Relaxed structures: Sn(100) on CeO2(110) (fluorite structure)

The metal film is strained to fit the substrate, and the learned potential PET-MAD placed it. DFT then relaxed the substrate's upper half and the film's two nearest planes, with the rest of the film rigid.

The strained film alone (48 Sn atoms), relaxed in r2SCAN+rVV10:
48
Lattice="-7.6665 5.421 0 -3.8332 -10.842 0 0 0 30.7878" pbc="T T F"
Sn -10.668 -4.675 14.932
Sn -3.267 -5.367 15.039
Sn -5.194 -0.904 16.236
Sn -5.665 -3.972 16.305
Sn -2.055 0.527 16.281
Sn -7.38 3.574 16.322
Sn -5.504 -7.219 16.444
Sn -8.177 -5.535 16.353
Sn -2.603 -2.711 16.4
Sn -8.059 0.358 16.38
Sn -4.665 2.231 16.407
Sn -9.888 -2.339 16.802
Sn -5.39 -4.17 19.238
Sn -5.283 -0.887 19.2
Sn -2.177 0.323 19.237
Sn -3.377 -9.053 19.34
Sn -2.877 -5.979 19.349
Sn -8.479 -5.39 19.287
Sn -2.715 -2.707 19.331
Sn -7.957 -2.367 19.294
Sn -7.847 0.908 19.3
Sn -4.72 2.13 19.33
Sn -7.292 3.94 19.257
Sn -5.891 -7.188 19.361
Sn -5.491 -7.51 22.3
Sn -8.046 -5.703 22.3
Sn -3.255 -5.703 22.3
Sn -10.602 -3.896 22.3
Sn -5.81 -3.896 22.3
Sn -2.296 -2.992 22.3
Sn -8.366 -2.089 22.3
Sn -4.852 -1.185 22.3
Sn -7.407 0.622 22.3
Sn -2.616 0.622 22.3
Sn -5.171 2.429 22.3
Sn -7.727 4.236 22.3
Sn -3.574 -8.865 25.234
Sn -6.13 -7.058 25.234
Sn -2.616 -6.155 25.234
Sn -8.685 -5.251 25.234
Sn -5.171 -4.348 25.234
Sn -7.727 -2.541 25.234
Sn -2.935 -2.541 25.234
Sn -5.491 -0.734 25.234
Sn -1.977 0.17 25.234
Sn -8.046 1.073 25.234
Sn -4.532 1.977 25.234
Sn -7.088 3.784 25.234

The substrate's slab alone (25 Ce and 50 O atoms), relaxed in r2SCAN+rVV10:
75
Lattice="-7.6665 5.421 0 -3.8332 -10.842 0 0 0 30.7878" pbc="T T F"
O -3.831 -9.412 5.5
O -7.666 -6.844 5.503
O -3.833 -6.844 5.503
O -7.665 -3.991 5.5
O -3.831 -3.991 5.5
O -7.666 -1.423 5.503
O -3.833 -1.423 5.503
O -7.665 1.43 5.5
O -3.831 1.43 5.5
O -7.666 3.998 5.503
Ce -5.751 -8.131 5.626
Ce -9.584 -2.71 5.626
Ce -5.751 -2.71 5.626
Ce -1.918 -2.71 5.626
Ce -5.751 2.711 5.626
Ce -7.666 -5.421 7.311
Ce -3.833 -5.421 7.311
Ce -7.666 0 7.311
Ce -3.833 0 7.311
Ce 0.001 0 7.311
O -5.75 -9.48 7.381
O -5.75 -6.785 7.382
O -9.583 -4.059 7.381
O -5.749 -4.059 7.381
O -1.916 -4.059 7.381
O -9.583 -1.364 7.382
O -5.75 -1.364 7.382
O -1.916 -1.364 7.382
O -5.75 1.362 7.381
O -5.75 4.057 7.382
O -3.833 -9.487 9.305
Ce -5.75 -8.132 9.304
O -7.666 -6.776 9.305
O -3.833 -6.776 9.305
O -7.667 -4.066 9.305
O -3.833 -4.066 9.305
Ce -9.583 -2.711 9.304
Ce -5.75 -2.711 9.304
Ce -1.917 -2.711 9.304
O -7.666 -1.355 9.305
O -3.833 -1.355 9.305
O -7.666 1.355 9.305
O -3.833 1.355 9.305
Ce -5.75 2.711 9.304
O -7.666 4.066 9.305
O -5.749 -9.479 11.227
O -5.75 -6.784 11.227
O -9.583 -4.058 11.227
O -5.749 -4.058 11.227
O -1.916 -4.058 11.227
O -9.583 -1.363 11.227
O -5.75 -1.363 11.227
O -1.916 -1.363 11.227
O -5.749 1.363 11.227
O -5.75 4.058 11.227
Ce -7.667 -5.421 11.298
Ce -3.833 -5.421 11.298
Ce -7.667 0 11.298
Ce -3.833 0 11.298
Ce 0 0 11.298
Ce -5.745 -8.132 12.982
Ce -9.578 -2.711 12.982
Ce -5.745 -2.711 12.982
Ce -1.912 -2.711 12.982
Ce -5.745 2.71 12.982
O -3.833 -9.417 13.107
O -7.668 -6.849 13.107
O -3.835 -6.849 13.107
O -7.667 -3.996 13.107
O -3.833 -3.996 13.107
O -7.668 -1.428 13.107
O -3.835 -1.428 13.107
O -7.667 1.425 13.107
O -3.833 1.425 13.107
O -7.668 3.993 13.107

The strained film alone (48 Sn atoms), relaxed in r2SCAN+rVV10:
48
Lattice="-7.6665 5.421 0 -3.8332 -10.842 0 0 0 30.7878" pbc="T T F"
Sn -5.837 -8.063 15.254
Sn -2.946 -6.718 15.256
Sn -8.393 -6.256 15.254
Sn -5.501 -4.911 15.256
Sn -10.948 -4.449 15.254
Sn -2.643 -3.545 15.254
Sn -8.057 -3.104 15.256
Sn -5.199 -1.738 15.254
Sn -2.307 -0.394 15.256
Sn -7.754 0.069 15.254
Sn -4.863 1.413 15.256
Sn -7.418 3.22 15.256
Sn -5.876 -8.047 18.213
Sn -2.916 -6.75 18.214
Sn -8.431 -6.24 18.213
Sn -5.472 -4.943 18.214
Sn -10.987 -4.433 18.213
Sn -2.681 -3.529 18.213
Sn -8.027 -3.136 18.214
Sn -5.237 -1.722 18.213
Sn -2.277 -0.425 18.214
Sn -7.792 0.085 18.213
Sn -4.833 1.382 18.214
Sn -7.388 3.189 18.214
Sn -5.513 -8.305 21.212
Sn -8.069 -6.498 21.212
Sn -3.277 -6.498 21.212
Sn -10.624 -4.691 21.212
Sn -5.832 -4.691 21.212
Sn -2.319 -3.788 21.212
Sn -8.388 -2.884 21.212
Sn -4.874 -1.981 21.212
Sn -7.43 -0.174 21.212
Sn -2.638 -0.174 21.212
Sn -5.194 1.633 21.212
Sn -7.749 3.44 21.212
Sn -3.596 -9.661 24.145
Sn -6.152 -7.854 24.145
Sn -2.638 -6.95 24.145
Sn -8.707 -6.047 24.145
Sn -5.194 -5.143 24.145
Sn -7.749 -3.336 24.145
Sn -2.957 -3.336 24.145
Sn -5.513 -1.529 24.145
Sn -1.999 -0.625 24.145
Sn -8.068 0.278 24.145
Sn -4.555 1.182 24.145
Sn -7.11 2.989 24.145
